Relaxed surfaces of Zr4SnC2 (Cmcm)

Miller indices refer to the conventional cell with roughly a = 3.5 Å, b = 11.6 Å, c = 12.1 Å. A slab's termination, or an adsorbate's site, needn't be the most stable one. Unless it was free, the lattice is the bulk crystal's, which may come from another functional.

A (130) slab (16 C, 8 Sn and 32 Zr atoms), relaxed in r2SCAN:
56
Lattice="7.7707 0 0 0 12.1459 0 0 0 24.4041" pbc="T T F"
Sn 7.717 9.109 7.147
Zr 5.449 7.246 7.862
Zr 2.728 9.109 7.871
Zr 5.449 10.972 7.862
C 3.265 6.875 8.212
C 3.265 11.344 8.212
C 6.243 0.736 8.579
Sn 1.763 3.036 8.638
C 6.243 5.337 8.579
Zr 0.826 6.215 8.569
Zr 0.826 12.004 8.569
Zr 6.715 3.036 8.83
Zr 4.04 1.244 8.979
Zr 4.04 4.829 8.979
Sn 5.373 9.109 10.048
Zr 0.452 9.109 10.241
Zr 3.091 7.33 10.449
Zr 3.091 10.889 10.449
C 0.815 6.807 10.707
C 0.815 11.411 10.707
Zr 6.278 6.09 10.955
Zr 6.278 12.128 10.955
C 3.973 0.751 11.173
C 3.973 5.322 11.173
Zr 1.723 1.269 11.436
Zr 1.723 4.804 11.436
Zr 4.4 3.036 11.55
Sn 7.218 3.036 11.627
Sn 2.985 9.109 12.778
Zr 5.803 9.109 12.854
Zr 0.709 7.342 12.968
Zr 0.709 10.877 12.968
C 6.231 6.824 13.232
C 6.231 11.395 13.232
Zr 3.925 0.017 13.45
Zr 3.925 6.055 13.45
C 1.618 0.734 13.697
C 1.618 5.338 13.697
Zr 7.113 1.257 13.955
Zr 7.113 4.816 13.955
Zr 1.98 3.036 14.163
Sn 4.83 3.036 14.356
Zr 6.163 7.317 15.425
Zr 6.163 10.902 15.425
Zr 3.488 9.109 15.574
Zr 1.606 0.142 15.835
Zr 1.606 5.931 15.835
C 3.96 6.809 15.825
Sn 0.669 9.109 15.766
C 3.96 11.41 15.825
C 6.938 0.802 16.192
C 6.938 5.271 16.192
Zr 4.754 1.174 16.542
Zr 7.475 3.036 16.533
Zr 4.754 4.899 16.542
Sn 2.486 3.036 17.258

A (001) slab (4 C, 2 Sn and 8 Zr atoms), relaxed in r2SCAN with the first 5 atoms held:
14
Lattice="3.4668 0 0 1.7334 5.7743 0 0 0 25.345" pbc="T T F"
Zr 0 0 10.536
C 1.733 1.562 11.268
Zr 3.467 2.993 11.772
Zr 1.733 1.03 13.573
Sn 1.733 4.522 13.573
Sn 3.468 1.391 7.263
Zr 3.466 4.822 7.765
Zr 1.733 2.726 9.279
C 3.467 4.202 9.849
Zr 3.467 2.958 15.357
C 1.733 1.57 15.952
Zr 1.733 5.758 16.507
C 3.467 4.15 17.296
Zr 1.734 2.822 17.859

A (023) slab (32 C, 16 Sn and 64 Zr atoms), relaxed in r2SCAN:
112
Lattice="6.9336 0 0 1.7334 21.1566 0 0 0 28.2599" pbc="T T F"
Zr 6.936 1.967 7.943
Zr 1.735 17.779 7.945
Zr 3.465 1.92 7.967
Zr 3.364 20.559 8.062
Zr 7.035 20.561 8.063
Zr 3.467 6.505 8.47
Zr 6.934 6.508 8.468
Sn 1.736 4.088 8.912
Sn 5.197 4.086 8.911
C 1.733 7.834 8.868
C 5.201 7.834 8.87
Sn 1.735 14.869 9.014
Sn 5.198 14.832 9.142
C 3.353 18.538 9.146
C 7.048 18.539 9.145
C 3.467 0.236 9.28
C 6.933 0.347 9.391
Zr 3.468 9.413 9.447
Zr 6.932 9.418 9.443
C 1.732 11.015 9.589
C 5.201 11.021 9.576
Zr 3.467 12.555 9.754
Zr 6.933 12.556 9.753
Zr 5.201 19.332 10.2
Zr 1.732 19.514 10.424
Zr 3.484 16.685 10.589
Zr 6.918 16.681 10.585
Zr 1.728 1.225 10.822
Zr 5.206 1.229 10.821
Zr 1.733 6.844 11.072
Zr 5.2 6.845 11.073
Zr 3.468 4.215 11.325
Zr 6.933 4.222 11.329
Zr 1.739 11.064 11.824
Zr 5.194 11.059 11.823
C 3.467 12.507 12.103
C 6.933 12.503 12.092
C 3.467 2.098 12.298
C 6.934 2.105 12.299
Sn 3.466 8.733 12.422
Sn 6.935 8.74 12.427
Zr 1.73 14.214 12.418
Zr 5.203 14.188 12.438
C 1.734 5.105 12.592
C 5.2 5.105 12.593
Sn 3.523 19.62 12.659
Sn 6.877 19.619 12.663
C 3.46 15.857 12.785
C 6.94 15.86 12.775
Zr 5.199 17.312 13.176
Zr 1.735 17.352 13.174
Zr 1.729 2.997 13.491
Zr 5.205 2.998 13.493
Zr 3.467 0.398 13.891
Zr 6.934 0.351 13.851
Zr 3.467 5.968 14.126
Zr 6.933 5.971 14.133
Zr 6.934 11.541 14.369
Zr 3.466 11.587 14.409
Zr 1.738 8.942 14.769
Zr 5.195 8.94 14.767
Zr 3.465 15.743 15.086
Zr 6.935 15.783 15.084
C 1.741 17.238 15.475
C 5.194 17.235 15.485
Sn 1.677 13.476 15.6
Sn 5.257 13.477 15.597
C 1.733 6.834 15.668
C 5.2 6.833 15.667
Sn 3.466 3.199 15.833
Sn 6.935 3.206 15.838
Zr 3.47 18.881 15.842
Zr 6.931 18.907 15.822
C 3.466 9.834 15.961
C 6.934 9.841 15.962
C 1.733 20.588 16.157
C 5.2 20.592 16.168
Zr 1.727 0.875 16.436
Zr 5.207 0.88 16.437
Zr 3.468 7.717 16.931
Zr 6.933 7.724 16.935
Zr 1.733 5.095 17.188
Zr 5.2 5.094 17.187
Zr 1.739 10.714 17.438
Zr 5.194 10.71 17.439
Zr 1.716 16.411 17.671
Zr 5.216 16.414 17.675
Zr 3.468 13.582 17.836
Zr 6.933 13.763 18.06
Zr 1.733 20.541 18.506
Zr 5.201 20.54 18.507
C 1.735 0.923 18.671
C 5.199 0.918 18.684
Zr 3.469 2.521 18.817
Zr 6.932 2.526 18.812
C 3.467 11.592 18.869
C 6.933 11.703 18.98
C 1.848 14.558 19.114
C 5.086 14.556 19.115
Sn 6.935 18.263 19.117
Sn 3.465 18.227 19.245
Sn 1.73 7.851 19.348
Sn 5.203 7.853 19.349
C 1.734 4.105 19.392
C 5.199 4.105 19.39
Zr 3.467 5.431 19.792
Zr 6.934 5.434 19.79
Zr 1.836 12.536 20.198
Zr 5.098 12.534 20.197
Zr 3.465 9.972 20.316
Zr 6.936 10.019 20.293
Zr 3.465 15.316 20.315

A (011) slab (12 C, 6 Sn and 24 Zr atoms), relaxed in r2SCAN with the first 18 atoms held:
42
Lattice="3.4668 0 0 0 16.7598 0 0 0 27.7079" pbc="T T F"
Sn 0 0.493 11.706
Zr 1.733 6.368 11.685
Zr 1.733 14.895 11.839
Zr 0 9.026 11.866
C 1.733 4.103 12.156
C 0 6.989 13.069
Zr 1.733 2.066 13.36
Zr 0 12.957 13.387
Zr 0 4.724 13.541
Sn 1.733 10.599 13.52
C 1.733 14.309 14.077
Zr 1.733 7.535 14.705
Zr 0 15.915 14.705
C 1.733 0.762 15.334
Sn 1.733 4.472 15.89
Zr 0 10.347 15.869
Zr 0 2.114 16.023
Zr 1.733 13.005 16.051
Zr 0 2.179 7.485
Zr 1.733 4.709 7.861
C 0 0.07 8.21
C 1.733 2.824 8.885
Zr 0 14.735 9.119
Zr 1.733 9.173 9.249
Sn 0 6.674 9.252
Zr 1.733 0.616 9.413
C 0 10.418 9.872
Zr 0 3.534 10.551
Zr 1.733 11.93 10.678
C 0 13.531 11.121
C 0 8.087 16.347
C 1.733 10.996 17.285
Zr 0 6.112 17.523
Zr 1.733 0.231 17.7
Zr 1.733 8.717 17.786
Sn 0 14.539 17.989
C 0 1.694 18.229
Zr 0 11.489 18.577
Zr 1.733 3.264 18.677
C 0 4.778 19.496
Zr 1.733 6.038 20.139
Sn 0 8.578 20.269

A (112) slab (16 C, 8 Sn and 32 Zr atoms), relaxed in r2SCAN:
56
Lattice="6.0288 0 0 1.9935 13.8428 0 0 0 26.5669" pbc="T T F"
Sn 7.318 13.541 7.488
Zr 1.131 1.857 7.692
C 6.916 9.101 7.955
C 5.983 3.335 8.523
Zr 2.068 10.684 8.595
Zr 4.644 13.025 8.628
Zr 1.908 7.641 9.058
Zr 4.14 2.184 9.214
Zr 5.58 5.395 9.157
Zr 5.13 9.111 9.152
C 2.064 1.076 9.611
Sn 2.803 4.972 9.63
C 2.999 9.186 10.226
C 6.075 7.448 10.39
Zr 2.176 13.776 10.435
Zr 0.935 2.867 10.481
Sn 6.242 11.608 10.587
C 5.037 1.807 11.218
Zr 3.551 11.141 11.449
Zr 7.241 8.978 11.716
Zr 4.072 7.449 11.82
Zr 3.03 0.562 11.888
Zr 4.431 3.993 12
Zr 0.934 5.954 11.966
C 3.026 13.184 12.533
Sn 1.917 3.415 13.114
Zr 5.904 1.241 13.212
C 5.03 5.825 13.305
C 2.044 7.525 13.262
Zr 7.199 12.109 13.355
Sn 5.157 9.935 13.453
C 4.048 0.165 14.034
Zr 6.14 7.395 14.601
Zr 2.643 9.356 14.567
Zr 3.002 5.901 14.747
Zr 4.044 12.788 14.679
Zr 5.861 4.371 14.851
Zr 3.523 2.208 15.118
C 2.037 11.542 15.349
Sn 0.832 1.741 15.98
Zr 6.139 10.483 16.086
Zr 6.892 13.416 16.132
C 0.999 5.902 16.177
C 4.075 4.163 16.341
Sn 4.271 8.378 16.937
C 5.01 12.273 16.956
Zr 1.944 4.238 17.415
Zr 1.494 7.955 17.409
Zr 2.934 11.165 17.353
Zr 5.166 5.709 17.509
Zr 2.43 0.325 17.939
Zr 5.006 2.665 17.971
C 7.12 10.015 18.044
C 6.186 4.249 18.612
Zr 5.943 11.493 18.875
Sn 7.779 13.651 19.079

A (111) slab (32 C, 16 Sn and 64 Zr atoms), relaxed in r2SCAN:
112
Lattice="12.0577 0 0 0.9968 12.5916 0 0 0 27.8115" pbc="T T F"
Zr 0.999 12.581 7.898
Zr 3.046 5.137 7.979
Zr 9.145 5.168 7.997
Zr 10.127 11.26 8.047
Zr 4.016 11.446 8.065
Sn 1.206 2.936 8.215
Sn 7.264 3.085 8.3
C 1.966 6.881 8.4
C 7.996 6.861 8.435
Zr 1.64 9.107 8.516
Zr 7.696 9.044 8.597
C 10.147 0.358 8.949
C 3.942 0.397 9.081
Sn 4.851 8.903 9.127
Sn 10.893 8.774 9.164
C 8.366 11.238 9.243
C 2.055 11.384 9.334
Zr 4.571 2.546 9.393
Zr 6.133 5.908 9.37
Zr 12.152 5.912 9.359
Zr 10.599 2.616 9.494
C 4.048 4.891 9.954
C 10.094 4.908 10.005
Zr 8.216 0.582 10.152
Zr 2.135 0.649 10.281
Zr 2.945 6.89 10.387
Zr 8.972 6.872 10.435
Zr 6.033 11.732 10.719
Zr 12.115 11.7 10.795
Zr 2.187 3.995 11.059
Zr 8.222 4.012 11.101
Zr 2.966 10.288 11.15
Zr 9.003 10.257 11.178
C 1.005 6.028 11.368
C 7.026 6.018 11.391
Sn 6.202 1.986 11.731
Zr 6.458 8.372 11.676
Zr 12.505 8.354 11.703
Sn 12.208 2.031 11.822
C 10.07 12.133 12.035
C 4.062 12.122 12.081
Zr 5.029 4.978 12.329
Zr 11.059 4.971 12.339
C 1.03 10.448 12.542
C 7.066 10.456 12.511
Zr 3.577 1.731 12.8
Zr 9.574 1.705 12.782
Sn 3.876 8.053 12.828
Sn 9.919 8.058 12.842
C 3.028 3.959 13.263
C 9.048 3.96 13.279
Zr 2.189 12.262 13.388
Zr 8.197 12.259 13.372
Zr 1.874 5.953 13.454
Zr 7.913 5.969 13.487
Zr 5.038 10.836 13.886
Zr 11.055 10.844 13.926
Zr 7.183 3.12 14.325
Zr 1.164 3.136 14.357
Zr 1.847 9.419 14.424
Zr 7.896 9.422 14.439
C 6.048 5.129 14.533
C 12.069 5.13 14.549
Sn 5.178 1.031 14.969
Sn 11.22 1.036 14.984
Zr 5.522 7.384 15.029
Zr 11.519 7.358 15.012
C 3.005 11.233 15.269
C 9.027 11.225 15.3
Zr 4.037 4.118 15.473
Zr 10.068 4.112 15.483
C 12.031 9.559 15.731
C 6.023 9.547 15.776
Sn 2.888 7.058 15.99
Zr 2.591 0.735 16.109
Zr 8.638 0.717 16.135
Sn 8.894 7.103 16.081
C 2.033 3.061 16.444
C 8.07 3.071 16.421
Zr 7.09 11.424 16.633
Zr 6.874 5.077 16.71
Zr 1.07 11.393 16.661
Zr 0.851 5.094 16.753
Zr 3.978 9.981 17.017
Zr 10.06 9.949 17.093
Zr 6.124 2.217 17.377
Zr 12.151 2.199 17.424
Zr 0.904 8.44 17.53
Zr 6.88 8.507 17.659
C 5.002 4.181 17.806
C 11.049 4.198 17.858
Zr 4.498 6.473 18.317
Zr 8.964 3.182 18.441
Zr 10.525 6.543 18.418
Zr 2.944 3.177 18.452
C 1.98 10.297 18.477
Sn 4.204 0.315 18.647
C 7.727 10.442 18.568
Sn 10.245 0.186 18.684
C 11.154 8.693 18.73
C 4.949 8.731 18.862
Zr 7.4 0.045 19.215
Zr 2.395 12.574 19.296
C 1.073 2.208 19.411
C 7.1 2.228 19.377
Sn 7.832 6.004 19.511
Sn 1.833 6.153 19.596
Zr 12.077 10.234 19.746
Zr 5.951 3.921 19.815
Zr 12.05 3.952 19.832
Zr 5.966 10.42 19.765
Zr 3.036 9.1 19.914

A (023) slab (16 C, 8 Sn and 32 Zr atoms), relaxed in r2SCAN with the first 22 atoms held:
56
Lattice="3.4668 0 0 1.7334 21.1566 0 0 0 28.0225" pbc="T T F"
Zr 1.733 11.024 11.766
C 3.467 12.485 12.174
C 3.467 2.101 12.31
Sn 3.467 8.738 12.363
Zr 1.733 14.184 12.472
C 1.733 5.11 12.635
Sn 3.467 19.63 12.582
C 3.467 15.883 12.771
Zr 1.733 17.344 13.179
Zr 1.733 2.983 13.545
Zr 3.467 0.342 13.893
Zr 3.467 5.969 14.13
Zr 3.467 11.597 14.367
Zr 1.733 8.956 14.715
Zr 3.467 15.751 15.081
C 1.733 17.213 15.489
C 1.733 6.829 15.625
Sn 1.733 13.466 15.678
Zr 3.467 18.912 15.787
Sn 3.467 3.201 15.897
C 3.467 9.838 15.949
C 1.733 20.61 16.086
Zr 3.467 1.979 7.933
Zr 1.733 17.68 7.891
Zr 3.467 20.577 8.029
Zr 3.467 6.506 8.454
C 1.733 7.836 8.847
Sn 1.733 4.1 8.952
Sn 1.733 14.867 8.985
C 3.467 18.459 9.026
C 3.467 0.351 9.32
Zr 3.467 9.434 9.403
C 1.733 11.048 9.53
Zr 3.467 12.57 9.767
Zr 1.733 19.453 10.263
Zr 3.467 16.683 10.607
Zr 1.733 1.236 10.818
Zr 1.733 6.833 11.057
Zr 3.467 4.217 11.369
Zr 1.733 0.889 16.43
Zr 3.467 7.724 16.898
Zr 1.733 5.111 17.191
Zr 1.733 10.662 17.433
Zr 1.733 16.362 17.751
Zr 3.467 13.676 17.958
Zr 1.733 20.545 18.462
C 1.733 0.944 18.676
Zr 3.467 2.524 18.838
C 3.467 11.657 18.94
C 1.733 14.399 19.042
Sn 3.467 18.27 19.062
Sn 1.733 7.879 19.317
C 1.733 4.13 19.399
Zr 3.467 5.457 19.789
Zr 1.733 12.571 20.196
Zr 3.467 10.022 20.328

A (045) slab (24 C, 12 Sn and 48 Zr atoms), relaxed in r2SCAN with the first 34 atoms held:
84
Lattice="3.4668 0 0 1.7334 37.7312 0 0 0 27.3329" pbc="T T F"
C 1.733 4.202 11.564
Sn 3.467 7.84 11.611
C 3.467 11.589 11.753
Zr 3.467 27.168 12.001
Zr 1.733 24.507 12.115
Zr 1.733 13.255 12.199
Zr 1.733 2.004 12.284
Zr 1.733 37.073 12.398
C 3.467 14.921 12.645
Sn 3.467 18.67 12.787
C 1.733 22.308 12.835
Zr 3.467 4.927 13.129
Zr 3.467 31.244 13.076
Zr 1.733 16.341 13.181
C 3.467 25.277 13.422
Sn 1.733 28.915 13.47
C 1.733 32.664 13.612
Zr 3.467 10.512 13.86
Zr 1.733 7.85 13.974
Zr 3.467 23.078 14.142
Zr 3.467 34.33 14.058
Zr 1.733 20.417 14.257
C 1.733 35.996 14.504
Sn 3.467 2.014 14.646
C 1.733 5.652 14.694
Zr 3.467 14.588 14.935
Zr 1.733 26.002 14.987
Zr 3.467 37.416 15.04
C 3.467 8.621 15.281
Sn 1.733 12.258 15.329
C 1.733 16.008 15.471
Zr 1.733 31.587 15.718
Zr 3.467 28.925 15.832
Zr 3.467 17.674 15.917
Zr 3.467 5.809 7.57
Sn 1.733 3.275 7.719
Zr 1.733 17.114 7.956
C 1.733 7.137 8.076
Zr 3.467 20.013 8.34
Zr 1.733 22.574 8.479
Zr 3.467 8.717 8.728
Sn 1.733 14.204 8.809
C 1.733 10.32 9.025
C 3.467 17.81 9.136
Zr 3.467 11.829 9.362
Zr 1.733 27.041 9.385
Zr 1.733 0.574 9.722
C 1.733 20.821 9.703
Sn 3.467 24.599 9.683
C 3.467 28.333 9.885
Zr 3.467 3.412 10.203
Zr 1.733 6.026 10.177
Zr 1.733 18.691 10.46
Zr 3.467 15.901 10.565
Zr 1.733 29.884 10.574
Sn 3.467 35.348 10.652
C 3.467 31.479 10.844
C 3.467 1.203 10.95
Zr 1.733 32.97 11.22
Zr 1.733 10.187 11.284
Zr 3.467 21.574 11.278
Zr 3.467 6.439 16.048
Zr 1.733 3.803 16.102
C 1.733 19.254 16.441
Sn 1.733 23.019 16.574
C 3.467 26.813 16.586
Zr 1.733 9.379 16.819
Zr 3.467 20.586 16.892
Zr 1.733 35.716 16.895
C 1.733 29.537 16.959
Sn 3.467 33.378 17.206
C 3.467 37.244 17.262
Zr 3.467 1.1 17.531
Zr 3.467 12.418 17.621
Zr 1.733 15.085 17.609
Zr 3.467 25.049 17.8
Zr 1.733 27.599 17.93
C 1.733 2.661 18.233
C 3.467 10.286 18.394
Sn 1.733 6.441 18.486
Zr 3.467 3.956 18.72
C 1.733 13.094 18.759
Zr 3.467 8.541 19.64
Zr 1.733 11.089 19.716

A (132) slab (20 C, 10 Sn and 40 Zr atoms), relaxed in r2SCAN:
70
Lattice="7.7707 0 0 -3.1308 13.1935 0 0 0 26.5061" pbc="T T F"
Zr 2.063 9.358 7.579
Sn 4.193 0.632 7.823
Zr 1.366 0.969 8.029
C 0.062 9.694 8.211
C 0.858 2.954 8.512
Zr -0.05 4.935 8.549
Sn 2.307 6.683 8.519
Zr 6.361 2.295 8.648
C 5.556 4.412 8.728
Zr 3.188 3.654 8.815
Zr -2.326 10.099 8.812
C 3.062 10.64 8.995
Zr 5.058 6.571 9.226
Zr 0.866 11.176 9.584
Zr 0.016 8.221 9.85
Zr 3.482 12.734 9.933
C 5.475 8.585 10.361
Sn -1.467 12.648 10.414
C 6.271 1.817 10.829
Zr 4.015 1.216 10.873
Zr 3.11 9.137 10.902
Zr 0.789 2.605 10.969
C 3.141 3.37 11.01
Zr 5.404 3.938 11.004
Sn -0.095 5.715 11.309
Zr 2.754 5.677 11.406
C 0.834 9.747 11.394
Zr -1.37 10.061 11.926
Zr 5.36 7.23 12.28
Zr 1.252 11.739 12.636
C 3.118 7.595 12.726
Sn 4.069 11.657 12.656
C 3.942 0.802 13.162
Zr 3.029 2.943 13.223
Zr 1.723 0.191 13.283
Zr 6.262 1.567 13.253
C 0.81 2.332 13.344
Zr 0.811 8.163 13.253
C -1.496 8.731 13.78
Zr 0.37 4.588 13.87
Sn 5.323 4.67 13.851
Zr 4.032 9.097 14.226
Zr 2.991 6.265 14.58
C 0.787 6.58 15.112
Zr -1.132 10.65 15.1
Sn 1.717 10.612 15.197
Zr 3.963 0.529 15.537
Zr 3.989 12.389 15.502
C -1.519 12.957 15.496
Zr 0.738 1.917 15.634
Zr -1.488 7.19 15.604
C 6.252 1.316 15.678
Sn 3.089 3.679 16.092
C 3.917 7.742 16.145
Zr 5.91 3.593 16.573
Zr 1.605 8.106 16.656
Zr 0.756 5.151 16.922
Zr 4.334 9.756 17.28
C 6.33 5.687 17.512
Zr 3.948 6.228 17.694
Zr -1.566 12.673 17.691
C 3.836 11.915 17.778
Zr 6.162 0.838 17.859
C 3.895 0.18 17.994
Sn -0.685 9.644 17.988
Zr 1.672 11.392 17.957
C 1.56 6.633 18.295
Zr 3.386 2.164 18.477
Sn 0.559 2.501 18.683
Zr -0.442 6.969 18.927

A (012) slab (16 C, 8 Sn and 32 Zr atoms), relaxed in r2SCAN with the first 18 atoms held:
56
Lattice="3.4668 0 0 0 26.096 0 0 0 26.709" pbc="T T F"
Sn 0 9.916 11.25
C 0 3.326 12.041
C 1.733 6.353 11.98
Sn 1.733 25.859 12.772
Zr 0 13.007 12.875
Zr 0 17.218 13.055
Zr 1.733 4.359 13.154
C 1.733 18.72 13.275
Zr 0 7.395 13.355
Zr 0 20.443 13.355
C 1.733 22.166 13.434
Zr 1.733 10.431 13.555
Zr 0 23.667 13.654
Zr 0 1.783 13.834
Sn 1.733 15.027 13.937
C 1.733 8.437 14.729
C 0 11.463 14.668
Sn 0 4.873 15.459
Zr 0 2.634 7.726
Zr 0 7.257 7.661
C 1.733 8.658 7.87
C 1.733 12.019 8.138
Zr 1.733 0.114 8.171
Zr 0 10.258 8.249
Zr 0 13.438 8.272
Sn 1.733 4.907 8.437
C 0 1.17 9.294
C 1.733 24.53 9.546
Sn 0 20.689 10.044
Zr 1.733 7.883 10.189
Zr 1.733 12.134 10.418
C 0 13.615 10.533
Zr 0 25.388 10.524
Zr 1.733 2.341 10.664
Zr 0 5.311 10.832
Zr 1.733 15.307 10.777
C 0 16.928 10.854
Zr 1.733 18.5 10.886
Zr 1.733 22.76 11.075
Zr 1.733 18.158 15.529
Zr 1.733 22.401 15.844
Zr 1.733 25.561 15.804
Zr 0 9.525 15.887
C 0 23.937 15.887
Zr 1.733 12.502 16.022
C 0 1.146 16.145
Zr 0 15.465 16.218
Zr 1.733 2.522 16.337
Zr 1.733 7.045 16.357
Sn 0 20.189 16.86
C 1.733 16.584 17.328
C 0 13.542 17.42
Sn 1.733 9.606 18.319
Zr 0 17.516 18.338
Zr 1.733 14.587 18.576
Zr 0 11.95 18.873

A (110) slab (16 C, 8 Sn and 32 Zr atoms), relaxed in r2SCAN:
56
Lattice="6.0288 0 0 0 12.1459 0 0 0 27.6893" pbc="T T F"
Zr 0.684 9.109 7.56
C 0.995 6.881 7.941
C 0.995 11.338 7.941
Zr 2.072 0.98 7.968
Zr 2.072 5.093 7.968
Sn 3.898 9.109 8.123
Sn 0.15 3.036 8.722
Zr 5.148 6.235 9.097
Zr 5.148 11.984 9.097
Zr 2 7.425 9.837
Zr 2 10.794 9.837
C 3.078 0.707 9.933
C 3.078 5.366 9.933
Zr 3.595 3.036 10.085
Zr 5.451 9.109 10.749
C 0.023 6.839 11.021
C 0.023 11.38 11.021
Zr 1.185 1.256 11.232
Zr 1.185 4.817 11.232
Sn 2.915 9.109 11.979
Zr 4.032 0.003 12.22
Zr 4.032 6.07 12.22
Sn 5.249 3.036 12.44
Zr 0.874 7.311 13.063
Zr 0.874 10.908 13.063
C 2.035 0.735 13.362
Zr 2.547 3.036 13.427
C 2.035 5.338 13.362
C 5.039 6.808 14.327
Zr 4.527 9.109 14.262
C 5.039 11.411 14.327
Zr 0.171 1.238 14.626
Zr 0.171 4.835 14.626
Sn 1.825 9.109 15.249
Zr 3.042 6.076 15.469
Zr 3.042 12.143 15.469
Sn 4.159 3.036 15.71
Zr 5.888 7.329 16.458
Zr 5.888 10.89 16.458
C 1.022 0.766 16.668
C 1.022 5.307 16.668
Zr 1.623 3.036 16.94
Zr 3.479 9.109 17.604
C 3.996 6.78 17.756
C 3.996 11.439 17.756
Zr 5.074 1.352 17.852
Zr 5.074 4.721 17.852
Zr 1.926 0.162 18.593
Zr 1.926 5.911 18.593
Sn 0.895 9.109 18.967
Sn 3.176 3.036 19.566
C 0.05 0.808 19.748
C 0.05 5.265 19.748
Zr 5.002 7.053 19.721
Zr 5.002 11.166 19.721
Zr 0.361 3.036 20.129
